Relaxed surfaces of Co3Ge2Sb (P6/mmm)

Miller indices refer to the conventional cell with roughly a = 8.9 Å, c = 7.6 Å. A slab's termination, or an adsorbate's site, needn't be the most stable one. Unless it was free, the lattice is the bulk crystal's, which may come from another functional.

A (0001) slab (36 Co, 24 Ge and 12 Sb atoms), relaxed in r2SCAN with the first 36 atoms held:
72
Lattice="8.8642 0 0 -4.4321 7.6766 0 0 0 27.9013" pbc="T T F"
Sb 4.432 2.559 5.866
Sb 0 5.118 5.866
Co 4.432 0 6.353
Co -2.216 3.838 6.353
Co 2.216 3.838 6.353
Co 2.254 1.301 6.457
Co 6.61 1.301 6.457
Co 0 2.603 6.457
Co 4.432 5.074 6.457
Co -2.178 6.375 6.457
Co 2.178 6.375 6.457
Sb 0 0 6.555
Ge 3.052 0 8.198
Ge 5.812 0 8.198
Ge -1.526 2.644 8.198
Ge 1.526 2.644 8.198
Ge -2.906 5.033 8.198
Ge 2.906 5.033 8.198
Sb 0 0 9.635
Co 2.219 1.281 10.045
Co 6.645 1.281 10.045
Co 0 2.562 10.045
Co 4.432 5.114 10.045
Co -2.213 6.395 10.045
Co 2.213 6.395 10.045
Co 4.432 0 10.183
Co -2.216 3.838 10.183
Co 2.216 3.838 10.183
Sb 4.432 2.559 10.526
Sb 0 5.118 10.526
Ge 2.814 0 11.976
Ge 6.05 0 11.976
Ge -1.407 2.437 11.976
Ge 1.407 2.437 11.976
Ge -3.025 5.239 11.976
Ge 3.025 5.239 11.976
Sb 4.432 2.559 13.411
Sb 0 5.118 13.411
Co 4.432 0 13.768
Co -2.216 3.838 13.768
Co 2.216 3.838 13.768
Co 2.221 1.282 13.902
Co 6.643 1.282 13.902
Co 0 2.564 13.902
Co 4.432 5.112 13.902
Co -2.211 6.394 13.902
Co 2.211 6.394 13.902
Sb 0 0 14.292
Ge 3.105 0 15.743
Ge 5.759 0 15.743
Ge -1.553 2.689 15.743
Ge 1.553 2.689 15.743
Ge -2.879 4.987 15.743
Ge 2.879 4.987 15.743
Sb 0 0 17.15
Co 2.226 1.285 17.52
Co 6.639 1.285 17.52
Co 0 2.57 17.52
Co 4.432 5.107 17.52
Co -2.207 6.392 17.52
Co 2.207 6.392 17.52
Sb 4.432 2.559 17.811
Sb 0 5.118 17.811
Co 4.432 0 17.942
Co -2.216 3.838 17.942
Co 2.216 3.838 17.942
Ge 2.687 0 19.565
Ge 6.177 0 19.565
Ge -1.343 2.327 19.565
Ge 1.343 2.327 19.565
Ge -3.089 5.35 19.565
Ge 3.089 5.35 19.565

A (0001) slab (36 Co, 24 Ge and 12 Sb atoms), relaxed in r2SCAN with the first 36 atoms held:
72
Lattice="8.8642 0 0 -4.4321 7.6766 0 0 0 27.9013" pbc="T T F"
Ge 2.704 0 5.825
Ge 6.161 0 5.825
Ge -1.352 2.341 5.825
Ge 1.352 2.341 5.825
Ge -3.08 5.335 5.825
Ge 3.08 5.335 5.825
Co 4.432 0 7.471
Co -2.216 3.838 7.471
Co 2.216 3.838 7.471
Sb 4.432 2.559 7.597
Sb 0 5.118 7.597
Co 2.224 1.284 7.864
Co 6.64 1.284 7.864
Co 0 2.568 7.864
Co 4.432 5.108 7.864
Co -2.208 6.392 7.864
Co 2.208 6.392 7.864
Sb 0 0 8.22
Ge 3.075 0 9.658
Ge 5.789 0 9.658
Ge -1.537 2.663 9.658
Ge 1.537 2.663 9.658
Ge -2.895 5.014 9.658
Ge 2.895 5.014 9.658
Sb 0 0 11.084
Co 2.219 1.281 11.494
Co 6.645 1.281 11.494
Co 0 2.562 11.494
Co 4.432 5.114 11.494
Co -2.213 6.395 11.494
Co 2.213 6.395 11.494
Co 4.432 0 11.632
Co -2.216 3.838 11.632
Co 2.216 3.838 11.632
Sb 4.432 2.559 11.976
Sb 0 5.118 11.976
Ge 2.821 0 13.419
Ge 6.043 0 13.419
Ge -1.411 2.443 13.419
Ge 1.411 2.443 13.419
Ge -3.021 5.233 13.419
Ge 3.021 5.233 13.419
Sb 4.432 2.559 14.89
Sb 0 5.118 14.89
Co 4.432 0 15.229
Co -2.216 3.838 15.229
Co 2.216 3.838 15.229
Co 2.213 1.278 15.326
Co 6.651 1.278 15.326
Co 0 2.556 15.326
Co 4.432 5.121 15.326
Co -2.219 6.399 15.326
Co 2.219 6.399 15.326
Sb 0 0 15.859
Ge 3.048 0 17.192
Ge 5.816 0 17.192
Ge -1.524 2.639 17.192
Ge 1.524 2.639 17.192
Ge -2.908 5.037 17.192
Ge 2.908 5.037 17.192
Sb 0 0 18.883
Co 2.255 1.302 18.935
Co 6.609 1.302 18.935
Co 0 2.604 18.935
Co 4.432 5.072 18.935
Co -2.177 6.374 18.935
Co 2.177 6.374 18.935
Co 4.432 0 19.035
Co -2.216 3.838 19.035
Co 2.216 3.838 19.035
Sb 4.432 2.559 19.519
Sb 0 5.118 19.519

A (0001) slab with H added as an adsorbate (36 Co, 24 Ge, 1 H and 12 Sb atoms), relaxed in r2SCAN with the first 36 atoms held:
73
Lattice="8.8642 0 0 -4.4321 7.6766 0 0 0 27.9013" pbc="T T F"
Ge 2.704 0 5.825
Ge 6.161 0 5.825
Ge -1.352 2.341 5.825
Ge 1.352 2.341 5.825
Ge -3.08 5.335 5.825
Ge 3.08 5.335 5.825
Co 4.432 0 7.471
Co -2.216 3.838 7.471
Co 2.216 3.838 7.471
Sb 4.432 2.559 7.597
Sb 0 5.118 7.597
Co 2.224 1.284 7.864
Co 6.64 1.284 7.864
Co 0 2.568 7.864
Co 4.432 5.108 7.864
Co -2.208 6.392 7.864
Co 2.208 6.392 7.864
Sb 0 0 8.22
Ge 3.075 0 9.658
Ge 5.789 0 9.658
Ge -1.537 2.663 9.658
Ge 1.537 2.663 9.658
Ge -2.895 5.014 9.658
Ge 2.895 5.014 9.658
Sb 0 0 11.084
Co 2.219 1.281 11.494
Co 6.645 1.281 11.494
Co 0 2.562 11.494
Co 4.432 5.114 11.494
Co -2.213 6.395 11.494
Co 2.213 6.395 11.494
Co 4.432 0 11.632
Co -2.216 3.838 11.632
Co 2.216 3.838 11.632
Sb 4.432 2.559 11.976
Sb 0 5.118 11.976
Ge 6.045 0.002 13.419
Ge -1.411 2.444 13.419
Ge 1.408 2.443 13.419
Ge -3.019 5.229 13.419
Ge 3.022 5.232 13.419
Ge -1.61 7.676 13.419
Sb 4.431 2.558 14.889
Sb 0.001 5.118 14.889
Co 4.433 0.001 15.23
Co -2.215 3.836 15.24
Co 2.215 3.838 15.23
Co 2.21 1.276 15.328
Co 6.652 1.279 15.33
Co -0.001 2.555 15.33
Co 4.434 5.117 15.326
Co -2.216 6.395 15.326
Co 2.222 6.4 15.328
Sb -4.43 7.674 15.866
Ge 5.825 0.014 17.189
Ge -1.52 2.632 17.198
Ge 1.507 2.639 17.189
Ge -2.901 5.025 17.193
Ge 2.908 5.035 17.186
Ge -1.382 7.676 17.186
Co 2.238 1.298 18.923
Co 4.436 5.057 18.923
Co -2.165 6.363 18.923
Co 2.189 6.387 18.923
Sb -4.419 7.654 18.88
Co 4.439 0.019 19.021
Co 6.619 1.301 18.99
Co -0.004 2.595 18.99
Co 2.197 3.842 19.021
Co -2.213 3.834 19.087
Sb 4.397 2.56 19.493
Sb 0.016 5.149 19.493
H -1.458 2.526 19.845

A (0001) slab with Cl added as an adsorbate (1 Cl, 36 Co, 24 Ge and 12 Sb atoms), relaxed in r2SCAN with the first 36 atoms held:
73
Lattice="8.8642 0 0 -4.4321 7.6766 0 0 0 27.9013" pbc="T T F"
Ge 2.704 0 5.825
Ge 6.161 0 5.825
Ge -1.352 2.341 5.825
Ge 1.352 2.341 5.825
Ge -3.08 5.335 5.825
Ge 3.08 5.335 5.825
Co 4.432 0 7.471
Co -2.216 3.838 7.471
Co 2.216 3.838 7.471
Sb 4.432 2.559 7.597
Sb 0 5.118 7.597
Co 2.224 1.284 7.864
Co 6.64 1.284 7.864
Co 0 2.568 7.864
Co 4.432 5.108 7.864
Co -2.208 6.392 7.864
Co 2.208 6.392 7.864
Sb 0 0 8.22
Ge 3.075 0 9.658
Ge 5.789 0 9.658
Ge -1.537 2.663 9.658
Ge 1.537 2.663 9.658
Ge -2.895 5.014 9.658
Ge 2.895 5.014 9.658
Sb 0 0 11.084
Co 2.219 1.281 11.494
Co 6.645 1.281 11.494
Co 0 2.562 11.494
Co 4.432 5.114 11.494
Co -2.213 6.395 11.494
Co 2.213 6.395 11.494
Co 4.432 0 11.632
Co -2.216 3.838 11.632
Co 2.216 3.838 11.632
Sb 4.432 2.559 11.976
Sb 0 5.118 11.976
Ge 6.047 0.007 13.42
Ge 1.403 2.443 13.42
Ge -1.415 2.45 13.417
Ge -3.016 5.224 13.42
Ge 3.024 5.235 13.421
Ge -1.613 7.675 13.421
Sb 4.428 2.561 14.89
Sb 0 5.122 14.89
Co 4.434 0.007 15.228
Co -2.215 3.836 15.247
Co 2.209 3.841 15.228
Co 2.204 1.28 15.327
Co 6.653 1.288 15.331
Co -0.01 2.559 15.331
Co 4.437 5.114 15.33
Co -2.215 6.391 15.33
Co 2.221 6.408 15.327
Sb -4.431 7.674 15.851
Ge 3.051 0.005 17.178
Ge 5.824 0.032 17.191
Ge -1.528 2.647 17.225
Ge 1.492 2.649 17.191
Ge -2.896 5.015 17.208
Ge 2.903 5.037 17.178
Sb -4.408 7.635 18.815
Co 2.221 1.288 18.914
Co 4.42 5.061 18.923
Co -2.161 6.379 18.923
Co 2.206 6.398 18.914
Co 4.426 0.057 19.021
Co 6.611 1.306 19.005
Co -0.004 2.604 19.005
Co 2.17 3.872 19.021
Co -2.218 3.842 19.137
Sb 4.323 2.582 19.47
Sb 0.035 5.224 19.47
Cl -1.402 2.428 20.794

A (0001) slab with Cl added as an adsorbate (1 Cl, 36 Co, 24 Ge and 12 Sb atoms), relaxed in r2SCAN with the first 36 atoms held:
73
Lattice="8.8642 0 0 -4.4321 7.6766 0 0 0 27.9013" pbc="T T F"
Sb 4.432 2.559 5.866
Sb 0 5.118 5.866
Co 4.432 0 6.353
Co -2.216 3.838 6.353
Co 2.216 3.838 6.353
Co 2.254 1.301 6.457
Co 6.61 1.301 6.457
Co 0 2.603 6.457
Co 4.432 5.074 6.457
Co -2.178 6.375 6.457
Co 2.178 6.375 6.457
Sb 0 0 6.555
Ge 3.052 0 8.198
Ge 5.812 0 8.198
Ge -1.526 2.644 8.198
Ge 1.526 2.644 8.198
Ge -2.906 5.033 8.198
Ge 2.906 5.033 8.198
Sb 0 0 9.635
Co 2.219 1.281 10.045
Co 6.645 1.281 10.045
Co 0 2.562 10.045
Co 4.432 5.114 10.045
Co -2.213 6.395 10.045
Co 2.213 6.395 10.045
Co 4.432 0 10.183
Co -2.216 3.838 10.183
Co 2.216 3.838 10.183
Sb 4.432 2.559 10.526
Sb 0 5.118 10.526
Ge 2.814 0 11.976
Ge 6.05 0 11.976
Ge -1.407 2.437 11.976
Ge 1.407 2.437 11.976
Ge -3.025 5.239 11.976
Ge 3.025 5.239 11.976
Sb 4.432 2.559 13.429
Sb 0 5.118 13.391
Co -2.206 3.844 13.761
Co 2.206 3.844 13.761
Co 0 7.665 13.761
Co 2.226 1.285 13.935
Co 6.638 1.285 13.935
Co 0 2.561 13.878
Co 4.432 5.106 13.935
Co -2.215 6.396 13.878
Co 2.215 6.396 13.878
Sb 0 0 14.303
Ge -1.496 2.717 15.74
Ge 1.496 2.717 15.74
Ge -2.827 5.023 15.74
Ge 2.827 5.023 15.74
Ge -1.331 7.613 15.74
Ge 1.331 7.613 15.74
Sb 0 0 17.165
Co 2.231 1.288 17.467
Co 6.633 1.288 17.467
Co 4.432 5.101 17.467
Co 0 2.57 17.602
Co -2.206 6.392 17.602
Co 2.206 6.392 17.602
Sb 4.432 2.559 17.72
Co 4.432 0.012 17.861
Co 2.227 3.832 17.861
Co 6.638 3.832 17.861
Sb 0 5.118 18.171
Ge 2.727 0.053 19.545
Ge 6.137 0.053 19.545
Ge 1.41 2.335 19.545
Ge 7.454 2.335 19.545
Ge 3.115 5.288 19.545
Ge 5.749 5.288 19.545
Cl 0 5.118 20.681
